Relaxed structures from a DFT study of C on O's site next to interstitial K in SiO2 (P3221)

They can include metastable forms, forms that only their symmetry keeps from distorting, and reference structures, such as a clean host or a free molecule. Many lattices were held, and may come from another functional. Learned potentials proposed many of the starting structures, and made any amorphous part.

A supercell with the defect (1 C, 1 K, 47 O and 24 Si atoms, charge +1, net moment 2 μB), relaxed in r2SCAN:
73
Lattice="0 -8.5203 -5.416 0 8.5203 -5.416 9.8384 0 -5.416" pbc="T T T"
O 8.138 0.707 -13.747
O 8.833 3.24 -13.437
O 6.36 -1.166 -13.292
Si 9.644 -4.272 -12.678
Si 7.221 0.016 -12.617
Si 9.776 4.252 -12.617
O 8.913 5.538 -12.101
O 8.705 -3.163 -11.973
O 6.211 1.092 -11.972
O 8.175 -0.609 -11.458
O 5.433 3.576 -11.443
O 3.498 -0.569 -11.267
Si 8.719 -2.007 -10.857
Si 3.853 -2.065 -10.762
Si 6.054 2.226 -10.838
Si 8.7 6.554 -10.842
O 7.666 -6.047 -10.262
O 7.518 2.602 -10.266
O 2.702 2.405 -10.19
O 5.325 -1.958 -10.144
O 0.244 1.649 -9.769
O 2.755 -2.534 -9.678
O 7.73 5.965 -9.71
O 5.162 -6.406 -9.583
O 5.143 1.679 -9.624
O 7.82 -2.383 -9.545
Si 8.674 -6.495 -9.079
Si 6.275 6.281 -9.073
Si 1.302 -2.255 -9.033
Si 3.692 1.976 -8.981
Si 8.399 2.107 -9.03
Si 6.314 -2.344 -8.947
O 5.675 4.909 -8.497
O 0.719 -3.631 -8.427
O 5.902 -3.775 -8.329
O 7.693 0.849 -8.285
O 3.181 0.648 -8.224
O 1.134 4.757 -8.179
K 9.622 -0.568 -8.087
O 3.618 -5.151 -7.932
O 3.794 3.166 -7.894
O 8.595 3.227 -7.917
O 1.38 -1.195 -7.819
O 6.202 -1.216 -7.787
Si 4.743 -4.208 -7.276
Si 4.782 4.292 -7.303
Si 2.235 -0.029 -7.109
Si 6.94 0.023 -7.092
O 3.987 -2.876 -6.789
O 1.459 -7.588 -6.597
O 3.871 5.418 -6.586
O 1.188 1.037 -6.488
O 5.973 1.036 -6.339
O 0.753 -5.044 -6.201
O 5.792 3.672 -6.208
O 8.076 -0.591 -6.07
O 3.123 -0.619 -5.877
O 0.58 3.537 -5.906
Si 1.285 -6.391 -5.484
Si 3.914 -1.969 -5.47
Si 6.158 2.342 -5.391
Si 1.086 2.13 -5.306
O 5.366 -1.628 -4.855
C 0.574 -1.937 -4.782
O 0.315 6.846 -4.781
O 2.533 2.31 -4.637
O 3.152 -2.838 -4.318
O 0.016 1.618 -4.178
Si 1.789 -2.515 -3.546
Si 3.694 2.133 -3.544
O 3.56 0.737 -2.759
O 2.051 -1.331 -2.451
Si 2.67 -0.04 -1.693

A supercell with the defect (1 C, 1 K, 47 O and 24 Si atoms, charge +1, net moment 2 μB), relaxed in HSE06:
73
Lattice="0 -8.5203 -5.416 0 8.5203 -5.416 9.8384 0 -5.416" pbc="T T T"
O 8.158 0.725 -13.731
O 8.854 3.255 -13.455
O 6.38 -1.149 -13.31
Si 9.654 -4.278 -12.673
Si 7.243 0.016 -12.618
Si 9.786 4.255 -12.616
O 8.922 5.534 -12.1
O 8.71 -3.189 -11.953
O 6.24 1.081 -11.955
O 8.193 -0.631 -11.475
O 5.43 3.554 -11.452
O 3.509 -0.582 -11.281
Si 8.711 -2.024 -10.852
Si 3.841 -2.075 -10.763
Si 6.055 2.217 -10.834
Si 8.689 6.548 -10.849
O 7.652 -6.044 -10.245
O 2.695 2.402 -10.174
O 7.504 2.615 -10.245
O 5.301 -1.973 -10.127
O 0.232 1.653 -9.79
O 2.727 -2.53 -9.696
O 7.705 5.958 -9.734
O 7.801 -2.379 -9.551
O 5.134 1.669 -9.633
Si 8.677 -6.485 -9.082
Si 6.268 6.292 -9.078
Si 1.287 -2.246 -9.034
Si 3.694 1.976 -8.979
Si 8.398 2.106 -9.029
Si 6.303 -2.343 -8.942
O 5.666 4.931 -8.488
O 0.713 -3.616 -8.416
O 5.911 -3.771 -8.313
O 7.698 0.848 -8.285
O 3.189 0.656 -8.212
O 1.153 4.767 -8.155
K 9.636 -0.55 -8.082
O 3.624 -5.14 -7.943
O 3.81 3.166 -7.901
O 8.618 3.215 -7.914
O 1.382 -1.181 -7.831
O 6.197 -1.208 -7.794
Si 4.749 -4.211 -7.273
Si 4.788 4.292 -7.302
Si 2.237 -0.027 -7.111
Si 6.943 0.022 -7.098
O 3.999 -2.883 -6.78
O 1.476 -7.592 -6.589
O 3.87 5.4 -6.574
O 1.197 1.037 -6.486
O 5.989 1.036 -6.339
O 0.775 -5.05 -6.212
O 5.805 3.665 -6.225
O 8.074 -0.602 -6.085
O 3.113 -0.632 -5.883
O 0.572 3.527 -5.908
Si 1.291 -6.393 -5.485
Si 3.906 -1.973 -5.469
Si 6.157 2.342 -5.396
Si 1.079 2.125 -5.308
C 0.557 -1.952 -4.759
O 5.346 -1.618 -4.845
O 0.288 6.848 -4.768
O 2.513 2.313 -4.622
O 3.138 -2.838 -4.327
O 0 1.61 -4.194
O 5.14 2.124 -4.193
Si 1.79 -2.513 -3.538
Si 3.687 2.142 -3.547
O 3.564 0.754 -2.754
O 2.062 -1.318 -2.464
Si 2.683 -0.037 -1.696

A supercell with the defect (1 C, 1 K, 47 O and 24 Si atoms, charge +1, net moment 2 μB), relaxed in PBEsol:
73
Lattice="0 -8.5203 -5.416 0 8.5203 -5.416 9.8384 0 -5.416" pbc="T T T"
O 8.132 0.679 -13.772
O 8.798 3.227 -13.416
O 6.341 -1.181 -13.269
Si 9.639 -4.268 -12.676
Si 7.211 0.018 -12.616
Si 9.763 4.249 -12.619
O 8.905 5.554 -12.122
O 8.69 -3.141 -11.995
O 6.194 1.114 -11.993
O 8.172 -0.581 -11.439
O 5.439 3.609 -11.419
O 3.493 -0.543 -11.248
Si 8.722 -1.995 -10.857
Si 3.856 -2.054 -10.766
Si 6.064 2.241 -10.836
Si 8.707 6.564 -10.845
O 7.692 -6.043 -10.288
O 7.547 2.617 -10.287
O 5.344 -1.939 -10.166
O 2.729 2.414 -10.207
O 2.773 -2.546 -9.664
O 0.27 1.646 -9.743
O 7.746 5.963 -9.7
O 5.193 -6.416 -9.552
O 5.17 1.676 -9.606
O 7.834 -2.39 -9.532
Si 8.677 -6.503 -9.08
Si 6.278 6.276 -9.073
Si 1.305 -2.262 -9.034
Si 3.701 1.968 -8.98
Si 8.407 2.105 -9.032
Si 6.312 -2.348 -8.948
O 5.68 4.885 -8.514
O 0.716 -3.655 -8.448
O 5.887 -3.793 -8.348
O 7.683 0.832 -8.314
O 3.183 0.624 -8.239
O 1.128 4.718 -8.204
K 9.615 -0.567 -8.101
O 3.601 -5.182 -7.901
O 3.782 3.152 -7.873
O 8.578 3.212 -7.889
O 1.362 -1.213 -7.798
O 6.184 -1.231 -7.768
Si 4.732 -4.21 -7.273
Si 4.778 4.294 -7.302
Si 2.227 -0.031 -7.107
Si 6.934 0.025 -7.095
O 3.962 -2.868 -6.803
O 1.441 -7.572 -6.613
O 3.859 5.436 -6.605
O 1.173 1.05 -6.505
O 5.955 1.049 -6.355
O 0.755 -5.015 -6.176
O 5.79 3.698 -6.185
O 8.087 -0.568 -6.069
O 3.115 -0.604 -5.855
O 0.572 3.558 -5.888
Si 1.293 -6.379 -5.48
Si 3.913 -1.966 -5.467
Si 6.165 2.349 -5.389
Si 1.096 2.14 -5.307
O 5.379 -1.618 -4.867
C 0.58 -1.937 -4.783
O 0.334 6.859 -4.794
O 2.565 2.33 -4.669
O 3.169 -2.845 -4.299
O 0.042 1.617 -4.157
Si 1.785 -2.526 -3.542
Si 3.702 2.118 -3.545
O 3.543 0.695 -2.799
O 2.019 -1.36 -2.411
Si 2.653 -0.043 -1.691

A supercell with the defect (1 C, 1 K, 47 O and 24 Si atoms, charge +1, net moment 2 μB), relaxed in RPBE:
73
Lattice="0 -8.5203 -5.416 0 8.5203 -5.416 9.8384 0 -5.416" pbc="T T T"
O 8.136 0.633 -13.799
O 8.769 3.186 -13.376
O 6.304 -1.184 -13.245
Si 9.642 -4.265 -12.668
Si 7.2 0.02 -12.62
Si 9.736 4.243 -12.615
O 8.857 5.542 -12.118
O 8.673 -3.13 -12.015
O 6.2 1.151 -12.018
O 8.159 -0.564 -11.423
O 5.456 3.649 -11.397
O 3.504 -0.53 -11.258
Si 8.714 -1.992 -10.863
Si 3.856 -2.047 -10.765
Si 6.085 2.266 -10.838
Si 8.685 6.564 -10.838
O 7.722 -6.048 -10.299
O 7.58 2.642 -10.3
O 5.357 -1.925 -10.184
O 2.755 2.434 -10.204
O 0.3 1.641 -9.72
O 7.738 5.962 -9.676
O 2.779 -2.531 -9.647
O 5.197 1.681 -9.605
O 5.231 -6.44 -9.524
O 7.84 -2.414 -9.53
Si 8.688 -6.526 -9.074
Si 6.259 6.27 -9.056
Si 6.31 -2.351 -8.955
Si 1.297 -2.258 -9.035
Si 3.721 1.957 -8.976
Si 8.429 2.109 -9.039
O 0.724 -3.665 -8.451
O 5.672 4.866 -8.501
O 5.877 -3.801 -8.359
O 3.2 0.588 -8.267
O 7.679 0.831 -8.34
O 1.081 4.701 -8.236
K 9.613 -0.569 -8.094
O 3.604 -5.217 -7.873
O 8.585 3.194 -7.866
O 1.325 -1.201 -7.796
O 6.171 -1.228 -7.774
O 3.786 3.116 -7.831
Si 4.726 -4.21 -7.267
Si 4.774 4.281 -7.276
Si 2.223 -0.025 -7.12
Si 6.925 0.035 -7.107
O 3.937 -2.865 -6.818
O 1.451 -7.554 -6.619
O 3.834 5.419 -6.591
O 1.183 1.088 -6.533
O 5.942 1.069 -6.374
O 0.765 -4.987 -6.148
O 8.067 -0.556 -6.055
O 5.799 3.721 -6.144
O 3.102 -0.595 -5.852
O 0.592 3.597 -5.878
Si 1.311 -6.365 -5.47
Si 3.894 -1.969 -5.47
Si 6.182 2.351 -5.379
Si 1.126 2.169 -5.317
O 5.361 -1.62 -4.857
C 0.578 -1.924 -4.801
O 0.33 6.858 -4.81
O 2.611 2.368 -4.703
O 3.148 -2.872 -4.313
O 0.078 1.631 -4.156
Si 1.765 -2.538 -3.553
Si 3.72 2.107 -3.552
O 3.523 0.659 -2.851
O 2.013 -1.388 -2.397
Si 2.651 -0.05 -1.704
